Relaxed structures: R-3m Ge4As2Te7(0001) on Cmcm KCuO2(010)

6 cells of Ge4As2Te7(0001) on 4 of KCuO2(010), with [1-210] along [100]; the film is strained by +3.8% and +0.5% in the plane and −1.5% along its normal. The learned potential PET-MAD placed the film on the substrate, for up to three pairs of terminations. DFT then relaxed up to 6 Å on each side of the interface, with the rest of the substrate held and the rest of the film rigid, and the same atoms of each slab alone.

The interface (12 As, 32 Cu, 24 Ge, 32 K, 64 O and 42 Te atoms), relaxed in r2SCAN+rVV10:
206
Lattice="4.301 0 0 0 21.6253 0 0 0 60.48" pbc="T T F"
K 2.156 1.352 7.672
K 2.156 6.758 7.672
K 2.156 12.165 7.672
K 2.156 17.571 7.672
O 0.006 0.027 8.587
O 0.005 2.677 8.588
O 0.006 5.434 8.587
O 0.005 8.083 8.588
O 0.006 10.84 8.587
O 0.005 13.489 8.588
O 0.006 16.246 8.587
O 0.005 18.896 8.588
Cu 0.003 1.351 9.84
Cu 0.003 4.055 9.768
Cu 0.003 6.758 9.84
Cu 0.003 9.462 9.768
Cu 0.003 12.164 9.84
Cu 0.003 14.868 9.768
Cu 0.003 17.57 9.84
Cu 0.003 20.274 9.768
O 4.3 2.732 11.019
O 0.001 5.377 11.021
O 4.3 8.139 11.019
O 0.001 10.783 11.021
O 4.3 13.545 11.019
O 0.001 16.189 11.021
O 4.3 18.951 11.019
O 0.001 21.596 11.021
K 2.156 4.053 12.106
K 2.156 9.459 12.106
K 2.156 14.865 12.106
K 2.156 20.272 12.106
K 0 1.352 13.271
K 0 6.758 13.271
K 0 12.164 13.271
K 0 17.57 13.271
O 2.151 0.025 14.361
O 2.151 2.678 14.361
O 2.151 5.432 14.361
O 2.151 8.084 14.361
O 2.151 10.838 14.361
O 2.151 13.49 14.361
O 2.151 16.244 14.361
O 2.151 18.897 14.361
Cu 2.151 1.352 15.614
Cu 2.151 4.055 15.555
Cu 2.151 6.758 15.614
Cu 2.151 9.461 15.555
Cu 2.151 12.164 15.614
Cu 2.151 14.867 15.555
Cu 2.151 17.57 15.614
Cu 2.151 20.274 15.555
O 2.151 2.729 16.808
O 2.151 5.381 16.808
O 2.151 8.135 16.808
O 2.151 10.787 16.808
O 2.151 13.541 16.808
O 2.151 16.193 16.808
O 2.151 18.948 16.808
O 2.151 21.6 16.808
K 0 4.055 17.898
K 0 9.461 17.898
K 0 14.867 17.898
K 0 20.274 17.898
K 2.151 1.352 19.066
K 2.151 6.758 19.066
K 2.151 12.164 19.066
K 2.151 17.57 19.066
O 0 0.025 20.156
O 0 2.678 20.156
O 0 5.432 20.156
O 0 8.084 20.156
O 0 10.838 20.156
O 0 13.49 20.156
O 0 16.244 20.156
O 0 18.897 20.156
Cu 0 1.352 21.41
Cu 0 4.055 21.35
Cu 0 6.758 21.41
Cu 0 9.461 21.35
Cu 0 12.164 21.41
Cu 0 14.867 21.35
Cu 0 17.57 21.41
Cu 0 20.274 21.35
O 0 2.729 22.603
O 0 5.381 22.603
O 0 8.135 22.603
O 0 10.787 22.603
O 0 13.541 22.603
O 0 16.193 22.603
O 0 18.948 22.603
O 0 21.6 22.603
K 2.151 4.055 23.693
K 2.151 9.461 23.693
K 2.151 14.867 23.693
K 2.151 20.274 23.693
K 0.017 12.158 24.843
K 0.015 17.58 24.844
K 4.287 1.355 24.865
K 4.294 6.756 24.865
O 2.16 10.834 25.932
O 2.173 13.48 25.912
O 2.18 16.258 25.913
O 2.149 18.903 25.934
O 2.14 0.038 25.955
O 2.13 2.675 25.965
O 2.13 5.436 25.966
O 2.155 8.073 25.955
Cu 2.115 4.056 27.146
Cu 2.173 9.461 27.123
Cu 2.208 14.869 27.082
Cu 2.14 20.275 27.125
Cu 2.127 1.351 27.215
Cu 2.143 6.76 27.216
Cu 2.186 12.164 27.171
Cu 2.174 17.573 27.173
O 2.229 13.55 28.332
O 2.228 16.186 28.334
O 2.104 2.732 28.392
O 2.109 5.378 28.392
O 2.177 8.152 28.382
O 2.191 10.794 28.359
O 2.145 18.943 28.361
O 2.13 21.586 28.383
K 0.083 14.865 29.22
K 4.246 4.047 29.387
K 0.036 9.53 29.356
K 4.283 20.222 29.364
Te 1.912 11.369 32.42
Te 1.897 18.581 32.423
Te 4.028 0.566 32.451
Te 1.928 4.171 32.472
Te 4.003 7.727 32.467
Te 3.996 14.961 32.579
As 3.728 10.099 33.945
As 1.594 20.92 33.929
As 3.74 2.906 33.998
As 1.598 6.514 33.97
As 1.586 13.687 34.007
As 3.723 17.36 33.995
Te 1.908 1.814 35.801
Te 4.051 5.415 35.8
Te 1.907 9.021 35.798
Te 4.039 12.607 35.82
Te 1.898 16.235 35.806
Te 4.06 19.845 35.799
Ge 3.817 0.629 37.481
Ge 1.667 4.233 37.481
Ge 3.817 7.837 37.481
Ge 1.667 11.442 37.481
Ge 3.817 15.046 37.481
Ge 1.667 18.65 37.481
Te 4.07 3.041 39.252
Te 1.919 6.645 39.252
Te 4.07 10.249 39.252
Te 1.919 13.853 39.252
Te 4.07 17.457 39.252
Te 1.919 21.062 39.252
Ge 1.675 1.84 40.947
Ge 3.825 5.444 40.947
Ge 1.675 9.048 40.947
Ge 3.825 12.653 40.947
Ge 1.675 16.257 40.947
Ge 3.825 19.861 40.947
Te 4.078 0.637 42.682
Te 1.927 4.241 42.682
Te 4.078 7.845 42.682
Te 1.927 11.449 42.682
Te 4.078 15.053 42.682
Te 1.927 18.658 42.682
Ge 3.825 3.047 44.424
Ge 1.674 6.652 44.424
Ge 3.825 10.256 44.424
Ge 1.674 13.86 44.424
Ge 3.825 17.464 44.424
Ge 1.674 21.068 44.424
Te 1.919 1.838 46.109
Te 4.069 5.442 46.109
Te 1.919 9.046 46.109
Te 4.069 12.651 46.109
Te 1.919 16.255 46.109
Te 4.069 19.859 46.109
Ge 3.816 0.656 47.889
Ge 1.665 4.26 47.889
Ge 3.816 7.864 47.889
Ge 1.665 11.468 47.889
Ge 3.816 15.072 47.889
Ge 1.665 18.677 47.889
Te 4.029 3.079 49.518
Te 1.878 6.683 49.518
Te 4.029 10.287 49.518
Te 1.878 13.891 49.518
Te 4.029 17.495 49.518
Te 1.878 21.1 49.518
As 1.6 1.975 51.363
As 3.75 5.579 51.363
As 1.6 9.183 51.363
As 3.75 12.787 51.363
As 1.6 16.392 51.363
As 3.75 19.996 51.363
Te 4.01 0.725 52.865
Te 1.859 4.329 52.865
Te 4.01 7.934 52.865
Te 1.859 11.538 52.865
Te 4.01 15.142 52.865
Te 1.859 18.746 52.865

The strained slab of R-3m Ge4As2Te7(0001) alone (12 As, 24 Ge and 42 Te atoms), relaxed in r2SCAN+rVV10:
78
Lattice="4.301 0 0 0 21.6253 0 0 0 33.6" pbc="T T F"
Te 4.032 0.556 6.587
Te 1.882 4.16 6.587
Te 4.031 7.764 6.587
Te 1.882 11.368 6.588
Te 4.032 14.973 6.588
Te 1.882 18.577 6.588
As 3.74 2.912 8.091
As 1.588 6.516 8.091
As 3.74 10.119 8.092
As 1.588 13.724 8.091
As 3.74 17.328 8.092
As 1.588 20.933 8.091
Te 1.907 1.817 9.934
Te 4.056 5.421 9.934
Te 1.907 9.025 9.934
Te 4.056 12.629 9.934
Te 1.906 16.233 9.934
Te 4.056 19.837 9.934
Ge 3.824 0.633 11.601
Ge 1.673 4.237 11.601
Ge 3.824 7.841 11.601
Ge 1.673 11.445 11.601
Ge 3.824 15.05 11.601
Ge 1.673 18.654 11.601
Te 4.076 3.045 13.372
Te 1.925 6.649 13.372
Te 4.076 10.253 13.372
Te 1.925 13.857 13.372
Te 4.076 17.461 13.372
Te 1.925 21.066 13.372
Ge 1.681 1.844 15.067
Ge 3.831 5.448 15.067
Ge 1.681 9.052 15.067
Ge 3.831 12.656 15.067
Ge 1.681 16.261 15.067
Ge 3.831 19.865 15.067
Te 4.084 0.64 16.802
Te 1.934 4.245 16.802
Te 4.084 7.849 16.802
Te 1.934 11.453 16.802
Te 4.084 15.057 16.802
Te 1.934 18.662 16.802
Ge 3.831 3.051 18.544
Ge 1.681 6.655 18.544
Ge 3.831 10.26 18.544
Ge 1.681 13.864 18.544
Ge 3.831 17.468 18.544
Ge 1.681 21.072 18.544
Te 1.925 1.842 20.229
Te 4.076 5.446 20.229
Te 1.925 9.05 20.229
Te 4.076 12.654 20.229
Te 1.925 16.259 20.229
Te 4.076 19.863 20.229
Ge 3.822 0.659 22.008
Ge 1.672 4.264 22.008
Ge 3.822 7.868 22.008
Ge 1.672 11.472 22.008
Ge 3.822 15.076 22.008
Ge 1.672 18.68 22.008
Te 4.035 3.083 23.638
Te 1.885 6.687 23.638
Te 4.035 10.291 23.638
Te 1.885 13.895 23.638
Te 4.035 17.499 23.638
Te 1.885 21.104 23.638
As 1.606 1.978 25.483
As 3.756 5.583 25.483
As 1.606 9.187 25.483
As 3.756 12.791 25.483
As 1.606 16.395 25.483
As 3.756 20 25.483
Te 4.016 0.729 26.985
Te 1.866 4.333 26.985
Te 4.016 7.937 26.985
Te 1.866 11.542 26.985
Te 4.016 15.146 26.985
Te 1.866 18.75 26.985
